Relaxed structures from a DFT study of Ru substituting for Al at the Σ5 (210)[001] symmetric tilt grain boundary in CsCl-type RuAl

They can include metastable forms and reference structures, such as a clean host or a free molecule. Learned potentials proposed many of the starting structures, and made any amorphous part.

A periodic cell (Al101Ru103, net moment 1.2 μB), relaxed in r2SCAN with the first 36 atoms held:
204
Lattice="8.9491 0 0 0 13.3405 0 0 0 23.1187" pbc="T T T"
Al 1.492 8.792 0.239
Al 4.475 8.792 0.239
Al 7.458 8.792 0.239
Ru 0 10.866 0.193
Ru 2.983 10.866 0.193
Ru 5.966 10.866 0.193
Al 1.492 2.019 0.323
Al 4.475 2.019 0.323
Al 7.458 2.019 0.323
Ru 0 4.009 0.529
Ru 2.983 4.009 0.529
Ru 5.966 4.009 0.529
Al 1.492 5.805 1.626
Al 4.475 5.805 1.626
Al 7.458 5.805 1.626
Al 1.492 12.457 1.63
Al 4.475 12.457 1.63
Al 7.458 12.457 1.63
Ru 0 7.885 1.984
Ru 2.983 7.885 1.984
Ru 5.966 7.885 1.984
Al 1.492 3.628 21.249
Al 4.475 3.628 21.249
Al 7.458 3.628 21.249
Ru 0 8.159 21.508
Ru 2.983 8.159 21.508
Ru 5.966 8.159 21.508
Ru 0 1.497 21.608
Ru 2.983 1.497 21.608
Ru 5.966 1.497 21.608
Al 1.492 12.789 22.153
Al 4.475 12.789 22.153
Al 7.458 12.789 22.153
Ru 1.492 6.187 22.344
Ru 4.475 6.187 22.344
Ru 7.458 6.187 22.344
Ru 0 1.166 2.051
Ru 2.983 1.166 2.051
Ru 5.966 1.167 2.051
Al 1.492 3.214 2.718
Al 4.471 3.216 2.714
Al 7.461 3.216 2.714
Al 1.491 9.861 2.739
Al 4.475 9.861 2.736
Al 7.458 9.861 2.737
Ru 0.001 5.161 3.467
Ru 2.983 5.162 3.467
Ru 5.967 5.159 3.466
Ru 0 11.797 3.463
Ru 2.984 11.797 3.463
Ru 5.966 11.796 3.46
Al 1.492 0.489 4.096
Al 4.474 0.49 4.092
Al 7.459 0.49 4.092
Al 1.492 7.196 4.057
Al 4.475 7.195 4.057
Al 7.457 7.195 4.057
Ru -0.001 2.483 4.711
Ru 2.984 2.483 4.711
Ru 5.966 2.486 4.704
Ru 2.985 9.163 4.719
Ru 5.966 9.163 4.719
Ru 8.948 9.162 4.719
Al 1.492 4.444 5.462
Al 4.471 4.446 5.459
Al 7.462 4.446 5.46
Al 1.492 11.105 5.508
Al 4.476 11.103 5.516
Al 7.458 11.103 5.516
Ru 0.001 6.49 6.049
Ru 2.982 6.489 6.049
Ru 5.966 6.493 6.047
Ru 2.987 13.133 6.084
Ru 5.967 13.128 6.071
Ru 8.946 13.133 6.085
Al 1.492 1.802 6.698
Al 4.489 1.811 6.7
Al 7.444 1.811 6.7
Al 1.491 8.477 6.691
Al 4.478 8.483 6.695
Al 7.455 8.483 6.695
Ru 5.966 3.786 7.449
Ru 0.006 3.753 7.467
Ru 2.977 3.754 7.467
Ru 0.002 10.383 7.546
Ru 2.981 10.383 7.545
Ru 5.966 10.391 7.547
Al 1.491 5.808 7.963
Al 4.468 5.808 7.955
Al 7.465 5.808 7.955
Al 1.492 12.464 8.005
Al 4.491 12.483 8.022
Al 7.441 12.483 8.022
Ru 0.042 1.146 8.773
Ru 2.942 1.146 8.772
Ru 5.966 1.167 8.754
Ru 2.985 7.778 8.794
Ru 5.966 7.771 8.795
Ru 8.947 7.779 8.796
Al 4.472 3.081 9.48
Al 7.461 3.081 9.48
Al 1.492 3.067 9.566
Al 1.492 9.693 9.673
Al 4.498 9.688 9.685
Al 7.434 9.688 9.684
Ru 2.989 5.185 9.941
Ru 5.967 5.188 9.931
Ru 8.945 5.185 9.941
Ru 3 11.823 9.988
Ru 8.933 11.822 9.988
Ru 5.966 11.852 10.049
Al 4.447 0.567 10.631
Al 7.486 0.567 10.631
Ru 1.493 0.414 10.78
Ru 1.492 7.162 10.783
Ru 4.465 7.156 10.787
Ru 7.465 7.156 10.787
Ru 5.966 2.479 11.767
Ru 2.991 2.59 11.843
Ru 8.94 2.589 11.843
Al 1.492 4.635 11.808
Al 4.502 4.6 11.801
Al 7.431 4.6 11.801
Al 1.491 11.334 11.86
Al 4.463 11.34 11.877
Al 7.469 11.34 11.877
Ru 0 9.351 12.075
Ru 2.982 9.351 12.075
Ru 5.966 9.36 12.091
Al 1.491 0.921 13.174
Al 4.466 0.904 13.21
Al 7.465 0.904 13.211
Al 1.492 7.558 13.185
Al 4.479 7.563 13.186
Al 7.453 7.563 13.187
Ru 2.994 5.487 13.549
Ru 8.938 5.486 13.55
Ru 5.966 5.487 13.569
Ru 0.012 12.197 13.61
Ru 2.97 12.197 13.61
Ru 5.966 12.197 13.603
Al 1.492 3.493 14.257
Al 4.464 3.489 14.275
Al 7.468 3.489 14.275
Al 1.491 10.141 14.272
Al 4.471 10.149 14.272
Al 7.461 10.149 14.272
Ru 0.005 1.557 15.034
Ru 2.977 1.556 15.034
Ru 5.966 1.558 15.036
Ru -0.001 8.193 15.024
Ru 2.984 8.193 15.024
Ru 5.966 8.198 15.03
Al 1.492 6.156 15.612
Al 4.472 6.157 15.623
Al 7.46 6.157 15.623
Al 1.491 12.86 15.659
Al 4.472 12.856 15.653
Al 7.46 12.856 15.653
Ru 0.005 4.18 16.273
Ru 2.979 4.18 16.274
Ru 5.967 4.18 16.272
Ru 0 10.864 16.267
Ru 2.984 10.864 16.267
Ru 5.966 10.863 16.266
Al 1.492 8.892 17.009
Al 4.473 8.891 17.012
Al 7.459 8.891 17.012
Al 1.491 2.24 17.09
Al 4.473 2.242 17.085
Al 7.46 2.242 17.085
Ru -0.001 0.214 17.642
Ru 2.983 0.214 17.641
Ru 5.966 0.215 17.638
Ru 0.002 6.842 17.611
Ru 2.982 6.842 17.611
Ru 5.967 6.843 17.613
Al 1.492 4.851 18.259
Al 4.475 4.851 18.255
Al 7.458 4.851 18.255
Al 1.492 11.527 18.261
Al 4.475 11.529 18.261
Al 7.457 11.529 18.26
Ru 0 9.549 18.999
Ru 2.983 9.549 19
Ru 5.966 9.549 18.999
Ru 0 2.949 19.114
Ru 2.985 2.95 19.114
Ru 5.966 2.949 19.113
Al 1.492 7.523 19.526
Al 4.474 7.522 19.526
Al 7.459 7.522 19.526
Al 1.492 0.864 19.6
Al 4.475 0.864 19.598
Al 7.457 0.864 19.598
Ru 0 12.176 20.285
Ru 2.983 12.175 20.286
Ru 5.966 12.176 20.285
Ru 0.001 5.555 20.362
Ru 2.983 5.555 20.362
Ru 5.967 5.555 20.361
Al 1.492 10.258 21.021
Al 4.475 10.258 21.022
Al 7.458 10.258 21.022

A periodic cell (Al101Ru103, net moment 1.8 μB), relaxed in r2SCAN with the first 36 atoms held:
204
Lattice="8.9491 0 0 0 13.3405 0 0 0 23.1187" pbc="T T T"
Al 1.492 8.792 0.239
Al 4.475 8.792 0.239
Al 7.458 8.792 0.239
Ru 0 10.866 0.193
Ru 2.983 10.866 0.193
Ru 5.966 10.866 0.193
Al 1.492 2.019 0.323
Al 4.475 2.019 0.323
Al 7.458 2.019 0.323
Ru 0 4.009 0.529
Ru 2.983 4.009 0.529
Ru 5.966 4.009 0.529
Al 1.492 5.805 1.626
Al 4.475 5.805 1.626
Al 7.458 5.805 1.626
Al 1.492 12.457 1.63
Al 4.475 12.457 1.63
Al 7.458 12.457 1.63
Ru 0 7.885 1.984
Ru 2.983 7.885 1.984
Ru 5.966 7.885 1.984
Al 1.492 3.628 21.249
Al 4.475 3.628 21.249
Al 7.458 3.628 21.249
Ru 0 8.159 21.508
Ru 2.983 8.159 21.508
Ru 5.966 8.159 21.508
Ru 0 1.497 21.608
Ru 2.983 1.497 21.608
Ru 5.966 1.497 21.608
Al 1.492 12.789 22.153
Al 4.475 12.789 22.153
Al 7.458 12.789 22.153
Ru 1.492 6.187 22.344
Ru 4.475 6.187 22.344
Ru 7.458 6.187 22.344
Ru 0.001 1.167 2.051
Ru 2.983 1.167 2.052
Ru 5.966 1.166 2.05
Al 1.492 3.219 2.713
Al 4.475 3.218 2.713
Al 7.458 3.218 2.713
Al 1.492 9.857 2.741
Al 4.475 9.858 2.74
Al 7.457 9.858 2.74
Ru 0 5.166 3.465
Ru 2.983 5.166 3.465
Ru 5.966 5.166 3.466
Ru 0 11.793 3.462
Ru 2.983 11.793 3.462
Ru 5.966 11.794 3.462
Al 1.492 0.491 4.092
Al 4.475 0.492 4.091
Al 7.457 0.492 4.091
Al 1.492 7.199 4.061
Al 4.475 7.199 4.06
Al 7.457 7.199 4.06
Ru 0.001 2.488 4.705
Ru 2.983 2.488 4.705
Ru 5.966 2.488 4.704
Ru 0 9.165 4.727
Ru 2.984 9.165 4.727
Ru 5.966 9.165 4.728
Al 1.492 4.459 5.448
Al 4.475 4.457 5.451
Al 7.457 4.457 5.451
Al 1.492 11.103 5.521
Al 4.476 11.103 5.521
Al 7.457 11.103 5.521
Ru 2.985 6.502 6.056
Ru 5.966 6.501 6.058
Ru 8.947 6.502 6.056
Ru -0.001 13.127 6.07
Ru 2.985 13.127 6.07
Ru 5.967 13.129 6.072
Al 1.492 1.813 6.696
Al 4.474 1.816 6.693
Al 7.459 1.816 6.693
Al 1.491 8.488 6.707
Al 4.477 8.487 6.712
Al 7.455 8.487 6.712
Ru 0.002 3.793 7.438
Ru 2.981 3.794 7.438
Ru 5.966 3.792 7.438
Ru 0 10.39 7.553
Ru 2.984 10.39 7.553
Ru 5.966 10.391 7.553
Al 1.491 5.82 7.967
Al 4.476 5.816 7.977
Al 7.456 5.815 7.976
Al 1.492 12.476 8.027
Al 4.478 12.474 8.031
Al 7.455 12.474 8.031
Ru 2.987 1.154 8.71
Ru 5.966 1.16 8.71
Ru 8.945 1.154 8.71
Ru 0 7.78 8.815
Ru 2.982 7.78 8.816
Ru 5.966 7.776 8.828
Al 1.492 3.062 9.454
Al 4.474 3.075 9.455
Al 7.459 3.075 9.454
Al 1.492 9.703 9.691
Al 4.479 9.703 9.694
Al 7.454 9.703 9.694
Ru 0.014 5.167 9.951
Ru 2.971 5.168 9.951
Ru 5.967 5.171 9.96
Ru 0.002 11.831 10.037
Ru 2.982 11.831 10.037
Ru 5.966 11.835 10.046
Al 1.492 0.531 10.575
Al 4.482 0.537 10.579
Al 7.451 0.537 10.579
Ru 1.49 7.135 10.796
Ru 4.453 7.13 10.803
Ru 7.478 7.13 10.803
Ru -0.001 2.421 11.693
Ru 2.983 2.42 11.692
Ru 5.966 2.471 11.738
Al 1.492 4.501 11.828
Al 4.455 4.535 11.798
Al 7.478 4.535 11.798
Al 1.492 11.334 11.885
Al 4.466 11.336 11.882
Al 7.466 11.336 11.882
Ru 0.002 9.346 12.079
Ru 2.981 9.345 12.079
Ru 5.966 9.36 12.078
Al 1.491 0.906 13.184
Al 4.479 0.884 13.182
Al 7.453 0.884 13.182
Al 1.492 7.57 13.184
Al 4.497 7.577 13.184
Al 7.436 7.576 13.184
Ru 2.989 5.509 13.55
Ru 5.966 5.469 13.527
Ru 8.944 5.509 13.549
Ru 0 12.193 13.619
Ru 2.983 12.193 13.62
Ru 5.966 12.178 13.604
Ru 1.492 3.449 14.251
Al 4.479 3.484 14.281
Al 7.454 3.484 14.281
Al 1.491 10.139 14.276
Al 4.476 10.141 14.274
Al 7.457 10.141 14.274
Ru 2.993 1.53 15.045
Ru 5.966 1.54 15.02
Ru 8.939 1.53 15.045
Ru 2.988 8.193 15.021
Ru 5.966 8.192 15.035
Ru 8.944 8.193 15.021
Al 1.492 6.175 15.612
Al 4.486 6.156 15.614
Al 7.447 6.155 15.614
Al 1.492 12.835 15.664
Al 4.497 12.823 15.665
Al 7.435 12.823 15.665
Ru 0.014 4.177 16.238
Ru 2.97 4.176 16.238
Ru 5.966 4.182 16.278
Ru 5.966 10.84 16.278
Ru 0 10.85 16.272
Ru 2.983 10.85 16.273
Al 1.492 8.877 17.015
Al 4.467 8.879 17.02
Al 7.466 8.879 17.02
Al 1.492 2.235 17.092
Al 4.485 2.241 17.083
Al 7.448 2.241 17.083
Ru -0.001 0.213 17.634
Ru 2.983 0.213 17.634
Ru 5.966 0.211 17.644
Ru 2.987 6.819 17.607
Ru 5.967 6.84 17.613
Ru 8.946 6.819 17.607
Al 1.492 4.844 18.26
Al 4.492 4.849 18.274
Al 7.441 4.849 18.275
Al 1.492 11.525 18.262
Al 4.474 11.526 18.265
Al 7.459 11.525 18.265
Ru 0.002 9.544 19.003
Ru 2.982 9.544 19.003
Ru 5.966 9.547 19.001
Ru 2.987 2.947 19.1
Ru 5.966 2.938 19.115
Ru 8.946 2.948 19.1
Al 1.492 7.517 19.521
Al 4.474 7.521 19.526
Al 7.458 7.521 19.526
Al 1.491 0.863 19.601
Al 4.472 0.858 19.6
Al 7.461 0.859 19.6
Ru 0.001 12.173 20.286
Ru 2.983 12.174 20.286
Ru 5.967 12.173 20.288
Ru 0.001 5.553 20.363
Ru 2.983 5.553 20.362
Ru 5.966 5.556 20.367
Al 1.492 10.257 21.025
Al 4.474 10.257 21.023
Al 7.458 10.256 21.023

A periodic cell (Al101Ru103, net moment 2.4 μB), relaxed in r2SCAN with the first 36 atoms held:
204
Lattice="8.9491 0 0 0 13.3405 0 0 0 23.1187" pbc="T T T"
Al 1.492 8.792 0.239
Al 4.475 8.792 0.239
Al 7.458 8.792 0.239
Ru 0 10.866 0.193
Ru 2.983 10.866 0.193
Ru 5.966 10.866 0.193
Al 1.492 2.019 0.323
Al 4.475 2.019 0.323
Al 7.458 2.019 0.323
Ru 0 4.009 0.529
Ru 2.983 4.009 0.529
Ru 5.966 4.009 0.529
Al 1.492 5.805 1.626
Al 4.475 5.805 1.626
Al 7.458 5.805 1.626
Al 1.492 12.457 1.63
Al 4.475 12.457 1.63
Al 7.458 12.457 1.63
Ru 0 7.885 1.984
Ru 2.983 7.885 1.984
Ru 5.966 7.885 1.984
Al 1.492 3.628 21.249
Al 4.475 3.628 21.249
Al 7.458 3.628 21.249
Ru 0 8.159 21.508
Ru 2.983 8.159 21.508
Ru 5.966 8.159 21.508
Ru 0 1.497 21.608
Ru 2.983 1.497 21.608
Ru 5.966 1.497 21.608
Al 1.492 12.789 22.153
Al 4.475 12.789 22.153
Al 7.458 12.789 22.153
Ru 1.492 6.187 22.344
Ru 4.475 6.187 22.344
Ru 7.458 6.187 22.344
Ru 5.966 1.166 2.049
Ru 0.001 1.169 2.055
Ru 2.983 1.169 2.055
Al 1.492 3.216 2.721
Al 4.474 3.217 2.716
Al 7.459 3.217 2.716
Al 1.492 9.862 2.734
Al 4.475 9.863 2.736
Al 7.458 9.863 2.736
Ru 0.001 5.168 3.463
Ru 2.983 5.168 3.463
Ru 5.966 5.168 3.455
Ru 0.001 11.8 3.464
Ru 2.983 11.8 3.464
Ru 5.966 11.8 3.461
Al 1.492 0.497 4.097
Al 4.471 0.493 4.096
Al 7.461 0.493 4.096
Al 1.492 7.201 4.06
Al 4.476 7.202 4.057
Al 7.456 7.203 4.057
Ru 2.988 2.496 4.718
Ru 5.966 2.484 4.704
Ru 8.945 2.496 4.718
Ru 0.002 9.169 4.719
Ru 2.982 9.17 4.719
Ru 5.966 9.172 4.72
Al 1.492 4.46 5.445
Al 4.493 4.465 5.432
Al 7.439 4.464 5.432
Al 1.491 11.113 5.52
Al 4.475 11.111 5.516
Al 7.459 11.111 5.516
Ru 2.986 6.494 6.05
Ru 5.966 6.513 6.05
Ru 8.946 6.494 6.05
Ru 2.985 13.136 6.09
Ru 5.966 13.132 6.078
Ru 8.948 13.137 6.09
Al 1.492 1.814 6.689
Al 4.486 1.821 6.7
Al 7.446 1.821 6.7
Al 1.491 8.489 6.696
Al 4.466 8.491 6.691
Al 7.466 8.49 6.691
Ru 5.966 3.799 7.437
Ru 0.007 3.788 7.452
Ru 2.975 3.788 7.453
Ru -0.001 10.394 7.547
Ru 2.984 10.394 7.546
Ru 5.966 10.383 7.545
Al 1.491 5.836 7.961
Al 4.479 5.826 7.957
Al 7.454 5.826 7.957
Al 1.492 12.459 8.038
Al 4.495 12.451 8.037
Al 7.438 12.451 8.036
Ru 2.989 1.152 8.717
Ru 5.966 1.165 8.735
Ru 8.945 1.151 8.717
Ru 2.985 7.797 8.808
Ru 5.965 7.798 8.795
Ru 8.946 7.798 8.809
Ru 1.491 3.095 9.462
Al 4.471 3.09 9.475
Al 7.462 3.09 9.475
Al 1.492 9.728 9.679
Al 4.474 9.725 9.685
Al 7.458 9.725 9.685
Ru 2.999 5.218 9.932
Ru 5.967 5.19 9.944
Ru 8.935 5.218 9.932
Ru 5.967 11.841 10.064
Ru 2.985 11.857 10.053
Ru 8.948 11.857 10.052
Al 1.492 0.566 10.612
Al 4.482 0.552 10.607
Al 7.451 0.552 10.607
Ru 1.492 7.177 10.79
Ru 4.507 7.176 10.789
Ru 7.423 7.175 10.789
Ru 2.984 2.48 11.816
Ru 5.966 2.48 11.772
Ru 8.948 2.48 11.817
Al 1.492 4.563 11.779
Al 4.475 4.566 11.799
Al 7.458 4.565 11.8
Al 1.491 11.32 11.888
Al 4.469 11.323 11.891
Al 7.464 11.323 11.891
Ru 2.984 9.327 12.089
Ru 5.966 9.341 12.11
Ru 8.948 9.326 12.09
Al 1.491 0.867 13.21
Al 4.481 0.866 13.206
Al 7.451 0.865 13.206
Al 1.492 7.534 13.193
Al 4.476 7.534 13.194
Al 7.457 7.534 13.194
Ru 0.004 5.457 13.546
Ru 2.98 5.457 13.547
Ru 5.966 5.459 13.548
Ru 0.002 12.164 13.624
Ru 2.981 12.163 13.624
Ru 5.966 12.163 13.62
Al 1.492 3.462 14.271
Al 4.47 3.47 14.281
Al 7.462 3.471 14.281
Al 1.492 10.115 14.28
Al 4.475 10.117 14.283
Al 7.457 10.117 14.283
Ru 2.987 1.536 15.032
Ru 5.966 1.539 15.036
Ru 8.945 1.537 15.032
Ru 0 8.171 15.031
Ru 2.984 8.171 15.031
Ru 5.966 8.171 15.034
Al 1.492 6.136 15.62
Al 4.473 6.133 15.62
Al 7.46 6.133 15.619
Al 1.491 12.845 15.668
Al 4.476 12.841 15.665
Al 7.457 12.841 15.665
Ru 0.003 4.164 16.275
Ru 2.981 4.164 16.276
Ru 5.967 4.164 16.275
Ru 0.001 10.846 16.273
Ru 2.983 10.846 16.272
Ru 5.966 10.846 16.274
Al 1.492 8.877 17.013
Al 4.474 8.877 17.015
Al 7.459 8.878 17.015
Al 1.492 2.225 17.084
Al 4.474 2.228 17.088
Al 7.459 2.228 17.088
Ru 2.984 0.202 17.645
Ru 5.966 0.204 17.644
Ru 8.948 0.203 17.645
Ru 0 6.83 17.614
Ru 2.984 6.83 17.613
Ru 5.967 6.829 17.613
Al 1.492 4.841 18.259
Al 4.475 4.84 18.257
Al 7.459 4.839 18.257
Al 1.492 11.518 18.264
Al 4.475 11.518 18.265
Al 7.458 11.518 18.264
Ru 0.001 9.54 19.002
Ru 2.983 9.54 19.002
Ru 5.967 9.54 19.002
Ru 0.001 2.94 19.113
Ru 2.983 2.941 19.113
Ru 5.967 2.941 19.114
Al 1.492 7.515 19.528
Al 4.475 7.515 19.527
Al 7.458 7.515 19.528
Al 1.492 0.857 19.6
Al 4.475 0.858 19.601
Al 7.458 0.858 19.601
Ru 0.001 12.171 20.288
Ru 2.983 12.171 20.288
Ru 5.966 12.171 20.288
Ru 0 5.551 20.363
Ru 2.984 5.551 20.363
Ru 5.966 5.551 20.363
Al 1.492 10.256 21.023
Al 4.475 10.256 21.023
Al 7.458 10.256 21.023

A periodic cell (Al101Ru103, net moment 1.4 μB), relaxed in r2SCAN with the first 36 atoms held:
204
Lattice="8.9491 0 0 0 13.3405 0 0 0 23.1187" pbc="T T T"
Al 1.492 8.792 0.239
Al 4.475 8.792 0.239
Al 7.458 8.792 0.239
Ru 0 10.866 0.193
Ru 2.983 10.866 0.193
Ru 5.966 10.866 0.193
Al 1.492 2.019 0.323
Al 4.475 2.019 0.323
Al 7.458 2.019 0.323
Ru 0 4.009 0.529
Ru 2.983 4.009 0.529
Ru 5.966 4.009 0.529
Al 1.492 5.805 1.626
Al 4.475 5.805 1.626
Al 7.458 5.805 1.626
Al 1.492 12.457 1.63
Al 4.475 12.457 1.63
Al 7.458 12.457 1.63
Ru 0 7.885 1.984
Ru 2.983 7.885 1.984
Ru 5.966 7.885 1.984
Al 1.492 3.628 21.249
Al 4.475 3.628 21.249
Al 7.458 3.628 21.249
Ru 0 8.159 21.508
Ru 2.983 8.159 21.508
Ru 5.966 8.159 21.508
Ru 0 1.497 21.608
Ru 2.983 1.497 21.608
Ru 5.966 1.497 21.608
Al 1.492 12.789 22.153
Al 4.475 12.789 22.153
Al 7.458 12.789 22.153
Ru 1.492 6.187 22.344
Ru 4.475 6.187 22.344
Ru 7.458 6.187 22.344
Ru 0 1.167 2.048
Ru 2.983 1.167 2.048
Ru 5.966 1.168 2.048
Al 1.492 3.222 2.709
Al 4.475 3.222 2.709
Al 7.458 3.222 2.709
Al 1.492 9.863 2.733
Al 4.475 9.863 2.733
Al 7.458 9.863 2.733
Ru 0 5.171 3.463
Ru 2.983 5.171 3.462
Ru 5.966 5.171 3.462
Ru 0 11.799 3.46
Ru 2.984 11.799 3.46
Ru 5.966 11.799 3.461
Al 1.492 0.496 4.088
Al 4.475 0.497 4.087
Al 7.458 0.497 4.087
Al 1.492 7.206 4.056
Al 4.475 7.206 4.056
Al 7.458 7.206 4.056
Ru 0.001 2.495 4.698
Ru 2.983 2.495 4.698
Ru 5.966 2.496 4.697
Ru 0 9.175 4.719
Ru 2.984 9.175 4.719
Ru 5.967 9.175 4.72
Al 1.492 4.468 5.44
Al 4.475 4.469 5.441
Al 7.458 4.469 5.441
Al 1.492 11.113 5.517
Al 4.476 11.113 5.519
Al 7.458 11.113 5.519
Ru 0 6.515 6.049
Ru 2.982 6.515 6.049
Ru 5.966 6.516 6.048
Ru 2.986 13.137 6.066
Ru 5.967 13.139 6.067
Ru 8.947 13.137 6.066
Al 1.492 1.826 6.686
Al 4.475 1.829 6.684
Al 7.458 1.829 6.684
Al 1.492 8.503 6.696
Al 4.475 8.502 6.698
Al 7.457 8.502 6.698
Ru 0.001 3.811 7.421
Ru 2.982 3.811 7.422
Ru 5.966 3.812 7.423
Ru 0.001 10.404 7.551
Ru 2.982 10.405 7.551
Ru 5.966 10.404 7.554
Al 1.492 5.837 7.966
Al 4.477 5.837 7.963
Al 7.456 5.837 7.963
Al 1.492 12.496 8.019
Al 4.484 12.486 8.031
Al 7.449 12.486 8.031
Ru 2.986 1.17 8.697
Ru 5.967 1.175 8.696
Ru 8.947 1.171 8.697
Ru 2.984 7.812 8.801
Ru 5.966 7.804 8.806
Ru 8.948 7.812 8.801
Al 1.491 3.104 9.423
Al 4.476 3.101 9.425
Al 7.457 3.102 9.425
Al 1.492 9.723 9.72
Al 4.477 9.728 9.707
Al 7.456 9.727 9.707
Ru 2.992 5.202 9.94
Ru 5.967 5.197 9.946
Ru 8.942 5.202 9.94
Ru 0.007 11.845 10.026
Ru 2.977 11.846 10.027
Ru 5.966 11.854 10.069
Al 1.491 0.561 10.567
Al 4.479 0.565 10.561
Al 7.455 0.565 10.561
Ru 1.492 7.167 10.782
Ru 4.469 7.162 10.786
Ru 7.462 7.162 10.786
Ru 0.013 2.496 11.599
Ru 2.969 2.495 11.596
Ru 5.966 2.449 11.713
Al 4.478 4.541 11.796
Al 7.455 4.541 11.795
Al 1.492 4.577 11.779
Al 1.492 11.411 11.916
Al 4.442 11.363 11.902
Al 7.49 11.364 11.903
Ru 0.009 9.371 12.104
Ru 2.974 9.371 12.104
Ru 5.966 9.371 12.085
Ru 1.495 0.832 13.065
Al 4.4 0.906 13.163
Al 7.531 0.905 13.162
Al 1.492 7.548 13.184
Al 4.476 7.552 13.18
Al 7.458 7.553 13.18
Ru 2.987 5.468 13.538
Ru 5.967 5.463 13.543
Ru 8.947 5.468 13.537
Ru 5.966 12.204 13.609
Ru 2.99 12.159 13.715
Ru 8.942 12.16 13.714
Al 1.492 3.484 14.254
Al 4.479 3.48 14.306
Al 7.455 3.48 14.305
Al 1.492 10.101 14.286
Al 4.506 10.105 14.282
Al 7.427 10.106 14.282
Ru 0.039 1.511 15.047
Ru 2.945 1.512 15.05
Ru 5.966 1.542 14.995
Ru 2.986 8.172 15.031
Ru 5.967 8.16 15.031
Ru 8.948 8.172 15.031
Al 1.492 6.129 15.613
Al 4.467 6.128 15.616
Al 7.466 6.128 15.616
Al 1.491 12.816 15.718
Al 4.505 12.848 15.687
Al 7.428 12.848 15.686
Ru 0.003 4.136 16.269
Ru 2.981 4.135 16.269
Ru 5.967 4.172 16.283
Ru 2.987 10.837 16.284
Ru 5.966 10.841 16.279
Ru 8.945 10.836 16.284
Al 1.492 8.863 17.015
Al 4.477 8.867 17.017
Al 7.456 8.867 17.017
Al 1.491 2.226 17.121
Al 4.501 2.228 17.099
Al 7.433 2.228 17.099
Ru 2.989 0.205 17.645
Ru 8.943 0.205 17.645
Ru 0.001 6.816 17.61
Ru 2.983 6.816 17.61
Ru 5.967 6.823 17.612
Ru 5.966 0.2 17.659
Al 1.492 4.833 18.255
Al 4.473 4.837 18.26
Al 7.46 4.837 18.261
Al 1.492 11.513 18.28
Al 4.477 11.511 18.272
Al 7.456 11.512 18.272
Ru 0.002 9.532 19.006
Ru 2.982 9.532 19.005
Ru 5.967 9.535 19.004
Ru 2.987 2.939 19.118
Ru 5.967 2.942 19.121
Ru 8.947 2.94 19.118
Al 1.492 7.507 19.526
Al 4.476 7.51 19.526
Al 7.457 7.509 19.526
Al 1.492 0.855 19.604
Al 4.474 0.857 19.608
Al 7.459 0.857 19.608
Ru 0 12.17 20.289
Ru 2.985 12.17 20.289
Ru 5.967 12.171 20.291
Ru 5.966 5.549 20.366
Ru 0.001 5.551 20.363
Ru 2.983 5.551 20.363
Al 1.492 10.256 21.024
Al 4.476 10.255 21.024
Al 7.456 10.255 21.024
